Relaxed surfaces of BeSnPAs (I212121)

Miller indices refer to the conventional cell with roughly a = 5.5 Å, b = 5.5 Å, c = 11.0 Å. A slab's termination, or an adsorbate's site, needn't be the most stable one. Unless it was free, the lattice is the bulk crystal's, which may come from another functional.

A (010) slab (8 As, 8 Be, 8 P and 8 Sn atoms), relaxed in r2SCAN+rVV10:
32
Lattice="5.4915 0 0 0 11.0507 0 0 0 25.894" pbc="T T F"
As 3.256 0.483 7.217
P 1.78 2.299 7.528
Sn 5.317 1.247 8.819
Sn 2.338 9.439 8.801
Be 2.478 3.614 9.041
Be 0.548 7.529 9.27
As 1.448 5.538 9.732
P 4.364 8.457 10.157
P 3.915 2.758 10.287
As 1.301 11.035 10.585
Sn 0.073 4.162 11.544
Sn 2.847 6.953 11.522
Be 2.687 1.458 11.593
Be 5.459 9.627 11.643
As 4.055 0.011 12.673
P 1.118 8.278 12.917
P 1.628 2.752 12.977
As 4.182 5.536 13.221
Be 2.778 4.102 14.251
Be 0.059 6.983 14.301
Sn 5.391 1.428 14.372
Sn 2.673 9.687 14.35
As 1.445 5.51 15.309
P 4.322 8.283 15.607
P 3.874 2.932 15.737
As 1.298 0.013 16.162
Be 2.198 2.004 16.624
Be 0.268 9.139 16.853
Sn 0.408 3.914 17.093
Sn 2.92 6.773 17.075
P 0.965 7.824 18.366
As 4.981 6.009 18.677

A (010) slab with CO added as an adsorbate (16 As, 16 Be, 1 C, 1 O, 16 P and 16 Sn atoms), relaxed in r2SCAN+rVV10 with the first 34 atoms held:
66
Lattice="10.983 0 0 0 11.0507 0 0 0 25.894" pbc="T T F"
As 3.256 0.483 5.967
As 8.748 0.483 5.967
P 1.78 2.299 6.278
P 7.272 2.299 6.278
Sn 5.317 1.247 7.569
Sn 10.808 1.247 7.569
Sn 2.338 9.439 7.551
Sn 7.83 9.439 7.551
Be 2.478 3.614 7.791
Be 7.969 3.614 7.791
Be 0.548 7.529 8.02
Be 6.04 7.529 8.02
As 1.448 5.538 8.482
As 6.94 5.538 8.482
P 4.364 8.457 8.907
P 9.855 8.457 8.907
P 3.915 2.758 9.037
P 9.406 2.758 9.037
As 1.301 11.035 9.335
As 6.793 11.035 9.335
Be 2.687 1.458 10.343
Be 8.178 1.458 10.343
Sn 0.073 4.162 10.294
Sn 5.565 4.162 10.294
Sn 2.847 6.953 10.272
Sn 8.338 6.953 10.272
Be 5.459 9.627 10.393
Be 10.951 9.627 10.393
As 4.055 0.011 11.423
As 9.547 0.011 11.423
P 1.628 2.752 11.727
P 7.12 2.752 11.727
P 1.118 8.278 11.667
P 6.609 8.278 11.667
As 4.185 5.538 11.97
As 9.676 5.539 11.972
Be 2.786 4.103 12.999
Be 8.27 4.102 12.994
Sn 5.399 1.422 13.117
Sn 10.878 1.431 13.126
Be 0.06 6.984 13.052
Be 5.546 6.985 13.053
Sn 2.673 9.689 13.1
Sn 8.163 9.69 13.1
As 1.454 5.514 14.055
As 6.948 5.51 14.053
P 4.323 8.288 14.36
P 9.812 8.287 14.356
P 3.884 2.922 14.488
P 9.35 2.94 14.476
As 1.296 0.014 14.915
As 6.773 0.017 14.893
Be 2.195 2.009 15.379
Be 7.822 1.916 15.601
Be 0.268 9.138 15.602
Be 5.769 9.144 15.6
Sn 0.398 3.909 15.817
Sn 5.886 3.939 15.839
Sn 2.918 6.779 15.827
Sn 8.412 6.778 15.824
P 0.956 7.818 17.116
P 6.458 7.829 17.116
C 8.117 1.855 17.286
As 4.971 6.024 17.435
As 10.468 5.997 17.417
O 8.292 1.854 18.406

A (010) slab with CO added as an adsorbate (16 As, 16 Be, 1 C, 1 O, 16 P and 16 Sn atoms), relaxed in r2SCAN+rVV10 with the first 34 atoms held:
66
Lattice="10.983 0 0 0 11.0507 0 0 0 25.894" pbc="T T F"
As 3.256 0.483 5.967
As 8.748 0.483 5.967
P 1.78 2.299 6.278
P 7.272 2.299 6.278
Sn 5.317 1.247 7.569
Sn 10.808 1.247 7.569
Sn 2.338 9.439 7.551
Sn 7.83 9.439 7.551
Be 2.478 3.614 7.791
Be 7.969 3.614 7.791
Be 0.548 7.529 8.02
Be 6.04 7.529 8.02
As 1.448 5.538 8.482
As 6.94 5.538 8.482
P 4.364 8.457 8.907
P 9.855 8.457 8.907
P 3.915 2.758 9.037
P 9.406 2.758 9.037
As 1.301 11.035 9.335
As 6.793 11.035 9.335
Be 2.687 1.458 10.343
Be 8.178 1.458 10.343
Sn 0.073 4.162 10.294
Sn 5.565 4.162 10.294
Sn 2.847 6.953 10.272
Sn 8.338 6.953 10.272
Be 5.459 9.627 10.393
Be 10.951 9.627 10.393
As 4.055 0.011 11.423
As 9.547 0.011 11.423
P 1.628 2.752 11.727
P 7.12 2.752 11.727
P 1.118 8.278 11.667
P 6.609 8.278 11.667
As 4.183 5.54 11.972
As 9.673 5.536 11.97
Be 2.78 4.101 13.001
Be 8.271 4.103 13.001
Be 0.056 6.983 13.048
Sn 5.395 1.427 13.123
Sn 10.885 1.426 13.12
Be 5.555 6.986 13.054
Sn 2.686 9.67 13.107
Sn 8.166 9.682 13.096
As 1.441 5.508 14.05
As 6.936 5.508 14.063
P 4.353 8.279 14.366
P 9.815 8.285 14.355
P 3.874 2.928 14.492
P 9.37 2.933 14.483
As 1.302 0.013 14.91
As 6.816 0.017 14.894
Be 2.184 2.015 15.371
Be 7.687 2.015 15.366
Be 0.27 9.143 15.597
Sn 0.402 3.923 15.841
Sn 5.897 3.916 15.848
Sn 2.919 6.768 15.808
Sn 8.398 6.786 15.823
Be 5.554 9.3 15.798
C 4.553 10.175 16.927
P 0.968 7.825 17.106
P 6.457 7.797 17.164
As 4.965 6.001 17.44
As 10.465 6.017 17.424
O 3.957 10.716 17.72

A (010) slab (16 As, 16 Be, 16 P and 16 Sn atoms), relaxed in HSE06+D4 with the first 34 atoms held:
64
Lattice="10.983 0 0 0 11.0507 0 0 0 25.894" pbc="T T F"
As 3.256 0.483 5.967
As 8.748 0.483 5.967
P 1.78 2.299 6.278
P 7.272 2.299 6.278
Sn 5.317 1.247 7.569
Sn 10.808 1.247 7.569
Sn 2.338 9.439 7.551
Sn 7.83 9.439 7.551
Be 2.478 3.614 7.791
Be 7.969 3.614 7.791
Be 0.548 7.529 8.02
Be 6.04 7.529 8.02
As 1.448 5.538 8.482
As 6.94 5.538 8.482
P 4.364 8.457 8.907
P 9.855 8.457 8.907
P 3.915 2.758 9.037
P 9.406 2.758 9.037
As 1.301 11.035 9.335
As 6.793 11.035 9.335
Be 2.687 1.458 10.343
Be 8.178 1.458 10.343
Sn 0.073 4.162 10.294
Sn 5.565 4.162 10.294
Sn 2.847 6.953 10.272
Sn 8.338 6.953 10.272
Be 5.459 9.627 10.393
Be 10.951 9.627 10.393
As 4.055 0.011 11.423
As 9.547 0.011 11.423
P 1.628 2.752 11.727
P 7.12 2.752 11.727
P 1.118 8.278 11.667
P 6.609 8.278 11.667
As 4.188 5.541 11.953
As 9.679 5.541 11.953
Be 2.789 4.105 12.959
Be 8.281 4.105 12.959
Be 0.053 6.988 13.021
Be 5.544 6.988 13.021
Sn 5.392 1.429 13.095
Sn 10.884 1.429 13.095
Sn 2.666 9.691 13.075
Sn 8.157 9.691 13.075
As 1.455 5.518 13.981
As 6.946 5.518 13.981
P 4.319 8.289 14.303
P 9.81 8.289 14.303
P 3.87 2.932 14.428
P 9.361 2.932 14.428
As 1.296 0.018 14.87
As 6.788 0.018 14.87
Be 2.181 2.027 15.315
Be 7.673 2.027 15.315
Be 0.277 9.132 15.533
Be 5.768 9.132 15.533
Sn 0.407 3.919 15.736
Sn 5.899 3.919 15.736
Sn 2.928 6.767 15.738
Sn 8.419 6.767 15.738
P 0.975 7.799 17.02
P 6.467 7.799 17.02
As 4.986 5.983 17.31
As 10.478 5.983 17.31

A (010) slab with CO added as an adsorbate (16 As, 16 Be, 1 C, 1 O, 16 P and 16 Sn atoms), relaxed in HSE06+D4 with the first 34 atoms held:
66
Lattice="10.983 0 0 0 11.0507 0 0 0 25.894" pbc="T T F"
As 3.256 0.483 5.967
As 8.748 0.483 5.967
P 1.78 2.299 6.278
P 7.272 2.299 6.278
Sn 5.317 1.247 7.569
Sn 10.808 1.247 7.569
Sn 2.338 9.439 7.551
Sn 7.83 9.439 7.551
Be 2.478 3.614 7.791
Be 7.969 3.614 7.791
Be 0.548 7.529 8.02
Be 6.04 7.529 8.02
As 1.448 5.538 8.482
As 6.94 5.538 8.482
P 4.364 8.457 8.907
P 9.855 8.457 8.907
P 3.915 2.758 9.037
P 9.406 2.758 9.037
As 1.301 11.035 9.335
As 6.793 11.035 9.335
Be 2.687 1.458 10.343
Be 8.178 1.458 10.343
Sn 0.073 4.162 10.294
Sn 5.565 4.162 10.294
Sn 2.847 6.953 10.272
Sn 8.338 6.953 10.272
Be 5.459 9.627 10.393
Be 10.951 9.627 10.393
As 4.055 0.011 11.423
As 9.547 0.011 11.423
P 1.628 2.752 11.727
P 7.12 2.752 11.727
P 1.118 8.278 11.667
P 6.609 8.278 11.667
As 4.189 5.541 11.953
As 9.68 5.542 11.954
Be 2.794 4.104 12.96
Be 8.278 4.106 12.953
Be 0.059 6.984 13.022
Be 5.545 6.986 13.024
Sn 5.399 1.425 13.089
Sn 10.877 1.435 13.1
Sn 2.669 9.687 13.074
Sn 8.159 9.69 13.075
As 1.463 5.519 13.988
As 6.955 5.515 13.986
P 4.324 8.288 14.307
P 9.813 8.287 14.304
P 3.879 2.924 14.433
P 9.343 2.943 14.423
As 6.77 0.02 14.845
As 1.295 0.016 14.866
Be 2.178 2.027 15.316
Be 7.785 1.949 15.533
Be 0.28 9.127 15.534
Be 5.779 9.133 15.532
Sn 0.394 3.916 15.723
Sn 5.887 3.938 15.745
Sn 2.928 6.773 15.748
Sn 8.421 6.772 15.744
P 0.969 7.797 17.027
P 6.47 7.806 17.026
C 8.132 1.869 17.214
As 4.976 6.001 17.33
As 10.472 5.979 17.316
O 8.346 1.859 18.319
